Relaxed structures from a DFT study of these cases:
- dichlorobis(cyclopentadienyl)hafnium adsorbed on a full inhibitor layer of acetic acid (bound by AcOH → C2H3O2* + ½ H2; 7.4 per nm²) on bare W(110)
- the reaction [C2H3O2]* + HfCp2Cl2 → Cl* + [C2H3O2]Hf(C5H5)2Cl* (HfCp2Cl2 = dichlorobis(cyclopentadienyl)hafnium) at a full inhibitor layer of acetic acid (bound by AcOH → C2H3O2* + ½ H2; 7.4 per nm²) on bare W(110)
- the reaction HfCp2Cl2 → C10H9Cl2Hf* + H* (by C-H scission; HfCp2Cl2 = dichlorobis(cyclopentadienyl)hafnium) at a full inhibitor layer of acetic acid (bound by AcOH → C2H3O2* + ½ H2; 7.4 per nm²) on bare W(110)
- the reaction HfCp2Cl2 → Hf(C5H5)2Cl* + Cl* (HfCp2Cl2 = dichlorobis(cyclopentadienyl)hafnium) at a full inhibitor layer of acetic acid (bound by AcOH → C2H3O2* + ½ H2; 7.4 per nm²) on bare W(110)
- dichlorobis(cyclopentadienyl)hafnium adsorbed on a full inhibitor layer of acetic acid (bound by AcOH → C2H3O2* + ½ H2; 7.4 per nm²), less one molecule per cell, on bare W(110)
- the reaction HfCp2Cl2 → Hf(C5H5)2Cl* + Cl* (HfCp2Cl2 = dichlorobis(cyclopentadienyl)hafnium) at a full inhibitor layer of acetic acid (bound by AcOH → C2H3O2* + ½ H2; 7.4 per nm²), less one molecule per cell, on bare W(110)
- the reaction [C2H3O2]* + HfCp2Cl2 → Cl* + [C2H3O2]Hf(C5H5)2Cl* (HfCp2Cl2 = dichlorobis(cyclopentadienyl)hafnium) at a full inhibitor layer of acetic acid (bound by AcOH → C2H3O2* + ½ H2; 7.4 per nm²), less one molecule per cell, on bare W(110)
- the reaction HfCp2Cl2 → C10H9Cl2Hf* + H* (by C-H scission; HfCp2Cl2 = dichlorobis(cyclopentadienyl)hafnium) at a full inhibitor layer of acetic acid (bound by AcOH → C2H3O2* + ½ H2; 7.4 per nm²), less one molecule per cell, on bare W(110)

They can include metastable forms and reference structures, such as a clean host or a free molecule. Learned potentials proposed many of the starting structures, and made any amorphous part.

A slab (C30Cl2H40HfO20W84), relaxed in r2SCAN+rVV10 with the first 42 atoms held:
177
Lattice="12.9382 0 0 -5.9863 11.47 0 0 0 30" pbc="T T F"
W 3.862 0.273 6
W 11.586 0.819 6
W 6.373 1.365 6
W 1.159 1.912 6
W 8.883 2.458 6
W 3.669 3.004 6
W -1.545 3.55 6
W 6.179 4.096 6
W 0.965 4.643 6
W 8.69 5.189 6
W 3.476 5.735 6
W -1.738 6.281 6
W 5.986 6.827 6
W 0.772 7.374 6
W 8.497 7.92 6
W 3.283 8.466 6
W -1.931 9.012 6
W 5.793 9.558 6
W 0.579 10.104 6
W -4.635 10.651 6
W 3.09 11.197 6
W 0 0 8.235
W 7.724 0.546 8.235
W 2.51 1.092 8.235
W 10.235 1.639 8.235
W 5.021 2.185 8.235
W -0.193 2.731 8.235
W 7.531 3.277 8.235
W 2.317 3.823 8.235
W 10.042 4.37 8.235
W 4.828 4.916 8.235
W -0.386 5.462 8.235
W 7.338 6.008 8.235
W 2.124 6.554 8.235
W -3.09 7.101 8.235
W 4.635 7.647 8.235
W -0.579 8.193 8.235
W 7.145 8.739 8.235
W 1.931 9.285 8.235
W -3.283 9.832 8.235
W 4.441 10.378 8.235
W -0.772 10.924 8.235
W 3.857 0.273 10.466
W 11.591 0.816 10.459
W 6.372 1.364 10.479
W 1.16 1.919 10.464
W 8.883 2.457 10.459
W 3.672 3.01 10.462
W -1.551 3.552 10.457
W 6.176 4.089 10.473
W 0.971 4.639 10.464
W 8.68 5.191 10.463
W 3.48 5.732 10.46
W -1.733 6.283 10.459
W 5.98 6.826 10.468
W 0.772 7.37 10.476
W 8.499 7.919 10.459
W 3.28 8.465 10.461
W -1.931 9.009 10.451
W 5.798 9.565 10.473
W 0.577 10.106 10.46
W -4.627 10.652 10.462
W 3.091 11.197 10.45
W -0.012 0.023 12.666
W 7.734 0.525 12.674
W 2.532 1.08 12.671
W 10.209 1.657 12.659
W 5.025 2.173 12.684
W -0.194 2.737 12.658
W 7.513 3.271 12.675
W 2.31 3.834 12.695
W 10.038 4.363 12.652
W 4.804 4.935 12.735
W -0.404 5.468 12.661
W 7.346 5.981 12.667
W 2.129 6.549 12.672
W -3.104 7.114 12.661
W 4.653 7.664 12.655
W -0.589 8.184 12.683
W 7.152 8.762 12.659
W 1.963 9.269 12.653
W -3.291 9.824 12.683
W 4.44 10.41 12.673
W -0.749 10.885 12.657
O 7.524 0.29 14.749
O 2.529 0.822 14.744
O 10.194 1.916 14.731
O 5.282 2.21 14.745
O -0.033 2.862 14.732
O 7.311 3.13 14.741
O 2.042 3.667 14.741
O 9.979 4.131 14.736
O -0.434 5.679 14.725
O 7.619 6.045 14.74
O 2.199 6.828 14.74
O -3.286 6.952 14.725
O 4.857 7.908 14.706
O 6.95 8.657 14.74
O 2.03 9.044 14.719
O -3.264 10.072 14.742
O 4.648 10.657 14.745
O -0.52 10.902 14.723
O 6.724 11.465 14.736
O -0.631 7.898 14.761
Cl 4.739 5.056 15.087
C 6.276 2.715 15.345
C 10.032 3.016 15.332
C 1.011 3.253 15.339
C 8.645 6.481 15.331
C -0.582 6.775 15.342
C 2.224 7.949 15.325
C 5.904 8.246 15.329
C -3.332 11.183 15.342
C 0.542 11.234 15.329
C 5.652 11.153 15.336
C 6.254 2.802 16.838
C 9.878 3.004 16.82
C 1.018 3.201 16.831
C 8.69 6.449 16.824
C -0.691 6.698 16.831
C 2.502 7.993 16.791
C 5.894 8.137 16.815
C 0.597 10.96 16.798
C -3.275 11.18 16.836
C 5.59 11.408 16.808
H 0.384 9.901 16.948
H 11.802 0.99 16.981
H 2.993 8.931 17.041
H 0.953 2.158 17.148
H 9.042 3.644 17.094
H 6.416 3.842 17.128
H 9.452 5.739 17.142
H -1.489 6.002 17.086
H 3.129 7.147 17.066
H 5.705 7.093 17.089
H 3.083 0.665 17.204
H 9.702 1.993 17.178
H 5.288 2.47 17.212
H 1.926 3.645 17.228
H 0.144 3.724 17.222
H 7.727 6.152 17.231
H 0.233 6.285 17.241
H 8.98 7.432 17.199
H 6.839 8.469 17.238
H 5.08 8.719 17.239
H -2.647 10.359 17.179
H -4.285 11.027 17.228
H 1.574 11.204 17.206
H 4.606 11.166 17.204
H 5.805 0.055 17.313
H 7.055 2.195 17.264
H 10.782 3.401 17.29
H -0.898 7.673 17.266
H 6.346 10.818 17.328
H 1.574 7.947 17.363
H 4.026 4.701 17.698
C 3.816 4.664 18.759
H 7.691 4.731 19.111
H 2.294 6.278 19.055
H 5.091 2.983 19.486
C 2.86 5.458 19.465
H 7.777 7.391 19.51
C 4.337 3.727 19.695
C 7.393 5.252 20.008
Cl 4.385 8.275 20.102
C 7.478 6.65 20.236
Hf 5.07 5.988 20.346
C 2.837 5.041 20.818
C 3.75 3.97 20.957
C 6.919 4.653 21.205
H 6.766 3.597 21.363
C 7.036 6.914 21.544
H 2.233 5.466 21.606
H 3.97 3.442 21.873
H 6.93 7.894 21.984
C 6.653 5.684 22.152
H 6.337 5.547 23.175

A slab (C20H30O20W84), relaxed in r2SCAN+rVV10 with the first 42 atoms held:
154
Lattice="12.9382 0 0 -5.9863 11.47 0 0 0 25" pbc="T T F"
W 3.862 0.273 6
W 11.586 0.819 6
W 6.373 1.365 6
W 1.159 1.912 6
W 8.883 2.458 6
W 3.669 3.004 6
W -1.545 3.55 6
W 6.179 4.096 6
W 0.965 4.643 6
W 8.69 5.189 6
W 3.476 5.735 6
W -1.738 6.281 6
W 5.986 6.827 6
W 0.772 7.374 6
W 8.497 7.92 6
W 3.283 8.466 6
W -1.931 9.012 6
W 5.793 9.558 6
W 0.579 10.104 6
W -4.635 10.651 6
W 3.09 11.197 6
W 0 0 8.235
W 7.724 0.546 8.235
W 2.51 1.092 8.235
W 10.235 1.639 8.235
W 5.021 2.185 8.235
W -0.193 2.731 8.235
W 7.531 3.277 8.235
W 2.317 3.823 8.235
W 10.042 4.37 8.235
W 4.828 4.916 8.235
W -0.386 5.462 8.235
W 7.338 6.008 8.235
W 2.124 6.554 8.235
W -3.09 7.101 8.235
W 4.635 7.647 8.235
W -0.579 8.193 8.235
W 7.145 8.739 8.235
W 1.931 9.285 8.235
W -3.283 9.832 8.235
W 4.441 10.378 8.235
W -0.772 10.924 8.235
W 3.661 2.986 10.441
W 3.857 0.269 10.469
W 11.588 0.817 10.463
W 6.369 1.36 10.478
W 1.156 1.92 10.468
W 8.881 2.46 10.463
W -1.55 3.554 10.463
W 6.177 4.093 10.463
W 0.97 4.638 10.468
W 8.684 5.194 10.465
W 3.483 5.731 10.458
W -1.731 6.283 10.465
W 5.993 6.848 10.452
W 0.78 7.369 10.485
W 8.501 7.918 10.466
W 3.281 8.467 10.468
W -1.928 9.009 10.457
W 5.795 9.563 10.48
W 0.578 10.107 10.466
W -4.629 10.65 10.466
W 3.089 11.195 10.454
W 4.82 4.923 12.549
W 12.923 0.023 12.666
W 7.727 0.533 12.68
W 2.527 1.085 12.676
W 10.209 1.657 12.659
W 5.001 2.197 12.671
W -0.184 2.739 12.671
W 7.503 3.277 12.669
W 2.326 3.834 12.685
W 10.042 4.366 12.66
W -0.403 5.47 12.667
W 7.335 5.983 12.671
W 2.152 6.545 12.699
W -3.113 7.112 12.67
W 4.666 7.631 12.675
W -0.585 8.189 12.683
W 7.143 8.754 12.671
W 1.964 9.274 12.666
W -3.294 9.826 12.686
W 4.44 10.396 12.68
W -0.754 10.903 12.672
O 10.208 1.904 14.736
O 0.027 2.886 14.75
O 9.98 4.12 14.749
O -0.433 5.69 14.737
O -3.322 6.933 14.737
O 2.013 9.058 14.738
O -3.273 10.076 14.749
O -0.542 10.997 14.748
O 6.714 11.463 14.74
O 7.515 0.355 14.757
O 2.518 0.828 14.753
O 5.182 2.476 14.754
O 7.293 3.192 14.756
O 2.102 3.708 14.753
O 7.576 6.029 14.773
O 2.216 6.839 14.777
O 4.888 7.736 14.755
O -0.642 7.91 14.769
O 6.923 8.651 14.768
O 4.653 10.609 14.763
C 6.211 2.914 15.349
C 10.039 3.002 15.339
C 1.067 3.294 15.349
C -0.59 6.787 15.349
C 5.652 11.128 15.341
C -3.343 11.187 15.348
C 0.515 11.354 15.349
C 8.618 6.457 15.35
C 2.202 7.968 15.351
C 5.912 8.167 15.359
C 9.888 2.978 16.828
C 6.12 3.185 16.819
C 1.07 3.266 16.844
C 8.704 6.409 16.843
C -0.705 6.716 16.839
C 2.422 8.043 16.83
C -3.29 11.181 16.843
C 0.545 11.197 16.836
C 5.598 11.384 16.816
C 5.907 8.082 16.854
H 11.824 0.963 16.988
H 6.232 4.262 16.972
H 9.075 3.64 17.118
H 9.494 5.715 17.122
H -1.473 5.988 17.096
H 5.703 7.052 17.15
H 3.003 8.937 17.05
H 0.319 10.157 17.077
H 3.077 0.663 17.211
H 9.684 1.967 17.171
H 1.014 2.228 17.178
H 5.158 2.862 17.209
H 1.975 3.727 17.233
H 0.19 3.789 17.222
H 2.93 7.15 17.186
H 8.983 7.394 17.223
H -2.669 10.356 17.186
H -4.303 11.038 17.231
H 4.611 11.156 17.212
H 1.521 11.469 17.234
H 5.755 0.343 17.292
H 10.807 3.338 17.3
H 7.769 6.081 17.288
H 0.235 6.351 17.259
H -0.956 7.686 17.262
H 1.467 8.141 17.348
H 6.855 8.411 17.269
H 5.101 8.696 17.252
H 6.35 10.784 17.33
H 6.932 2.689 17.35

A slab (C30Cl2H40HfO20W84, net moment 1 μB), relaxed in r2SCAN+rVV10 with the first 42 atoms held:
177
Lattice="12.9382 0 0 -5.9863 11.47 0 0 0 30" pbc="T T F"
W 3.862 0.273 6
W 11.586 0.819 6
W 6.373 1.365 6
W 1.159 1.912 6
W 8.883 2.458 6
W 3.669 3.004 6
W -1.545 3.55 6
W 6.179 4.096 6
W 0.965 4.643 6
W 8.69 5.189 6
W 3.476 5.735 6
W -1.738 6.281 6
W 5.986 6.827 6
W 0.772 7.374 6
W 8.497 7.92 6
W 3.283 8.466 6
W -1.931 9.012 6
W 5.793 9.558 6
W 0.579 10.104 6
W -4.635 10.651 6
W 3.09 11.197 6
W 0 0 8.235
W 7.724 0.546 8.235
W 2.51 1.092 8.235
W 10.235 1.639 8.235
W 5.021 2.185 8.235
W -0.193 2.731 8.235
W 7.531 3.277 8.235
W 2.317 3.823 8.235
W 10.042 4.37 8.235
W 4.828 4.916 8.235
W -0.386 5.462 8.235
W 7.338 6.008 8.235
W 2.124 6.554 8.235
W -3.09 7.101 8.235
W 4.635 7.647 8.235
W -0.579 8.193 8.235
W 7.145 8.739 8.235
W 1.931 9.285 8.235
W -3.283 9.832 8.235
W 4.441 10.378 8.235
W -0.772 10.924 8.235
W 3.857 0.273 10.466
W 11.591 0.816 10.459
W 6.372 1.364 10.479
W 1.16 1.92 10.465
W 8.883 2.457 10.459
W 3.672 3.01 10.462
W -1.552 3.552 10.457
W 6.176 4.089 10.473
W 0.971 4.639 10.464
W 8.68 5.191 10.463
W 3.479 5.731 10.461
W -1.734 6.284 10.459
W 5.98 6.826 10.469
W 0.772 7.37 10.476
W 8.499 7.918 10.459
W 3.28 8.465 10.461
W -1.931 9.009 10.45
W 5.799 9.564 10.473
W 0.577 10.107 10.459
W -4.627 10.651 10.462
W 3.091 11.197 10.45
W -0.012 0.023 12.665
W 7.734 0.525 12.674
W 2.532 1.08 12.671
W 10.209 1.657 12.659
W 5.025 2.173 12.683
W -0.195 2.737 12.657
W 7.513 3.272 12.674
W 2.31 3.834 12.695
W 10.038 4.364 12.652
W 4.805 4.935 12.734
W -0.404 5.468 12.66
W 7.347 5.982 12.666
W 2.13 6.548 12.672
W -3.104 7.114 12.661
W 4.654 7.663 12.655
W -0.589 8.184 12.682
W 7.151 8.762 12.659
W 1.963 9.269 12.652
W -3.292 9.822 12.682
W 4.441 10.41 12.672
W -0.75 10.885 12.656
O 7.524 0.289 14.749
O 2.53 0.822 14.744
O 10.193 1.915 14.732
O 5.282 2.208 14.745
O -0.034 2.861 14.733
O 7.312 3.129 14.741
O 2.041 3.666 14.742
O 9.979 4.131 14.738
O -0.433 5.678 14.726
O 7.62 6.046 14.742
O 2.2 6.827 14.741
O -3.283 6.952 14.727
O 4.857 7.908 14.709
O 6.95 8.658 14.743
O 2.031 9.045 14.719
O -3.265 10.07 14.743
O 4.648 10.656 14.745
O -0.521 10.901 14.723
O 6.724 11.466 14.737
O -0.629 7.899 14.762
Cl 4.741 5.054 15.094
C 6.278 2.713 15.344
C 10.032 3.016 15.332
C 1.01 3.251 15.338
C 8.648 6.481 15.331
C -0.58 6.775 15.341
C 2.224 7.949 15.325
C 5.904 8.245 15.329
C -3.332 11.182 15.342
C 0.541 11.233 15.328
C 5.652 11.152 15.335
C 6.258 2.797 16.837
C 9.878 3.003 16.82
C 1.017 3.196 16.831
C 8.693 6.446 16.825
C -0.688 6.697 16.831
C 2.504 7.994 16.792
C 5.895 8.132 16.817
C 0.596 10.957 16.797
C -3.275 11.178 16.836
C 5.59 11.406 16.808
H 0.385 9.897 16.946
H 11.801 0.988 16.982
H 2.994 8.933 17.04
H 0.95 2.152 17.146
H 9.042 3.643 17.095
H 6.422 3.837 17.126
H 9.456 5.737 17.141
H -1.487 6.002 17.086
H 3.132 7.148 17.063
H 5.706 7.087 17.082
H 3.086 0.663 17.203
H 9.701 1.992 17.177
H 5.291 2.466 17.211
H 1.928 3.636 17.227
H 0.145 3.721 17.224
H 7.731 6.147 17.23
H 0.236 6.284 17.24
H 8.982 7.43 17.201
H 6.841 8.461 17.239
H 5.082 8.714 17.243
H -2.647 10.356 17.178
H -4.284 11.027 17.228
H 1.574 11.201 17.206
H 4.607 11.162 17.204
H 5.803 0.05 17.313
H 7.058 2.188 17.262
H 10.782 3.398 17.291
H -0.895 7.673 17.266
H 6.348 10.816 17.327
H 1.575 7.947 17.363
H 4.042 4.726 17.7
C 3.814 4.671 18.757
H 2.289 6.276 19.048
H 7.681 4.735 19.129
H 5.104 3.001 19.473
C 2.86 5.461 19.46
H 7.769 7.395 19.511
C 4.347 3.74 19.687
C 7.402 5.259 20.03
Cl 4.377 8.283 20.14
C 7.479 6.658 20.245
Hf 5.069 6.004 20.376
C 2.834 5.039 20.81
C 3.756 3.975 20.95
C 6.941 4.665 21.232
H 6.79 3.61 21.397
H 2.228 5.462 21.598
C 7.051 6.928 21.559
H 3.973 3.442 21.864
H 6.948 7.908 21.998
C 6.69 5.698 22.175
H 6.363 5.567 23.195
